Relaxed crystal structures

KGa3O5 (P212121), relaxed in r2SCAN:
{"group": "P2_12_12_1", "cell": {"a": 8.243, "b": 12.386, "c": 5.12}, "sites": [["K", "4a", 0.0451, 0.3309, 0.4918], ["Ga", "4a", 0.327, 0.3401, 0.0111], ["Ga", "4a", 0.703, 0.4155, 0.0295], ["Ga", "4a", 0.46, 0.4591, 0.5017], ["O", "4a", 0.1443, 0.4165, -0.0474], ["O", "4a", 0.5058, 0.4152, 0.8484], ["O", "4a", 0.8368, 0.5094, 0.8433], ["O", "4a", 0.2985, 0.2069, 0.8729], ["O", "4a", 0.3818, 0.338, 0.3541]]}

KAl3O5 (P212121), relaxed in r2SCAN:
{"group": "P2_12_12_1", "cell": {"a": 7.958, "b": 12.024, "c": 4.978}, "sites": [["K", "4a", 0.0465, 0.3329, 0.4979], ["Al", "4a", 0.3282, 0.3421, 0.0142], ["Al", "4a", 0.6994, 0.4166, 0.0389], ["Al", "4a", 0.4655, 0.4587, 0.5085], ["O", "4a", 0.1522, 0.4238, 0.9749], ["O", "4a", 0.5074, 0.4144, 0.8493], ["O", "4a", 0.8328, 0.5098, 0.8524], ["O", "4a", 0.2917, 0.2086, 0.8977], ["O", "4a", 0.3924, 0.3429, 0.3462]]}

RbGa3O5 (P212121), relaxed in r2SCAN:
{"group": "P2_12_12_1", "cell": {"a": 8.282, "b": 12.494, "c": 5.186}, "sites": [["Rb", "4a", 0.0431, 0.3352, 0.4902], ["Ga", "4a", 0.3266, 0.3419, 0.0128], ["Ga", "4a", 0.7011, 0.4152, 0.0285], ["Ga", "4a", 0.4637, 0.4587, 0.5027], ["O", "4a", 0.1455, 0.4195, 0.9649], ["O", "4a", 0.5058, 0.4138, 0.8458], ["O", "4a", 0.8338, 0.51, 0.8432], ["O", "4a", 0.2928, 0.2086, 0.8852], ["O", "4a", 0.3879, 0.3407, 0.3479]]}

NaGa3O5 (C2/m), relaxed in r2SCAN:
{"group": "C2/m", "cell": {"a": 25.119, "b": 3.015, "c": 5.943, "beta": 122.89}, "sites": [["Na", "4i", 0.6969, 0, 0.4842], ["Ga", "4i", 0.3034, 0, 0.0271], ["Ga", "4i", 0.9089, 0, 0.0296], ["Ga", "4i", 0.5499, 0, 0.3683], ["O", "4i", 0.184, 0, 0.1646], ["O", "4i", 0.7913, 0, 0.2124], ["O", "4i", 0.4012, 0, 0.255], ["O", "4i", 1.0006, 0, 0.2635], ["O", "4i", 0.5904, 0, 0.1847]]}

Ba3HfO5 (Amm2), relaxed in r2SCAN:
{"group": "Amm2", "cell": {"a": 9.476, "b": 5.838, "c": 5.845}, "sites": [["Hf", "2a", 0, 0, 0], ["Ba", "4c", 0.2134, 0, 0.5003], ["Ba", "2b", 0.5, 0, 0.0072], ["O", "4d", 0, 0.2495, 0.2505], ["O", "4c", 0.2227, 0, 0.999], ["O", "2b", 0.5, 0, 0.4853]]}

RbGa3O5 (Pna21), relaxed in r2SCAN:
{"group": "Pna2_1", "cell": {"a": 8.177, "b": 12.653, "c": 5.145}, "sites": [["Rb", "4a", 0.7697, 0.335, 0.54], ["Ga", "4a", 0.0643, 0.3435, 0.059], ["Ga", "4a", 0.4501, 0.4171, 0.0381], ["Ga", "4a", 0.2132, 0.4578, 0.5412], ["O", "4a", 0.8769, 0.4151, 0.0019], ["O", "4a", 0.2404, 0.4216, 0.8948], ["O", "4a", 0.5709, 0.5299, 0.8846], ["O", "4a", 0.0419, 0.2065, -0.0388], ["O", "4a", 0.12, 0.3443, 0.3999]]}

KGa3O5 (Pna21), relaxed in r2SCAN:
{"group": "Pna2_1", "cell": {"a": 8.093, "b": 12.489, "c": 5.088}, "sites": [["K", "4a", 0.7711, 0.3326, 0.54], ["Ga", "4a", 0.0614, 0.3422, 0.0497], ["Ga", "4a", 0.4514, 0.4177, 0.0287], ["Ga", "4a", 0.2114, 0.4556, 0.5329], ["O", "4a", 0.8718, 0.4137, -0.0142], ["O", "4a", 0.2375, 0.4247, 0.8929], ["O", "4a", 0.5688, 0.5352, 0.8823], ["O", "4a", 0.0421, 0.2059, -0.0672], ["O", "4a", 0.1141, 0.3396, 0.3968]]}

RbGa3O5 (R-3c), relaxed in r2SCAN:
{"group": "R-3c", "cell": {"a": 5.115, "c": 54.95}, "sites": [["Rb", "12c", 0, 0, 0.1651], ["Ga", "12c", 0, 0, 0.0346], ["Ga", "12c", 0, 0, 0.1009], ["Ga", "12c", 0, 0, 0.226], ["O", "6b", 0, 0, 0], ["O", "18e", 0.3119, 0, 0.25], ["O", "36f", 0.3428, 0.32, 0.2096]]}

RbGa3O5 (Pmma), relaxed in r2SCAN:
{"group": "Pmma", "cell": {"a": 14.163, "b": 3.102, "c": 4.99}, "sites": [["Rb", "2e", 0.25, 0, -0.004], ["Ga", "2a", 0, 0, 0], ["Ga", "4j", 0.1209, 0.5, 0.4965], ["O", "4i", 0.0861, 0, 0.3167], ["O", "4j", 0.0732, 0.5, 0.8415], ["O", "2f", 0.25, 0.5, 0.5101]]}

RbGa3O5 (Pbcm), relaxed in r2SCAN:
{"group": "Pbcm", "cell": {"a": 5.879, "b": 5.24, "c": 14.173}, "sites": [["Rb", "4d", 0.1562, 0.2571, 0.25], ["Ga", "4c", 0.1326, 0.25, 0], ["Ga", "8e", 0.6459, 0.256, 0.1206], ["O", "8e", 0.8892, 0.0713, 0.0749], ["O", "8e", 0.3734, 0.0979, 0.0848], ["O", "4d", 0.6687, 0.2531, 0.25]]}
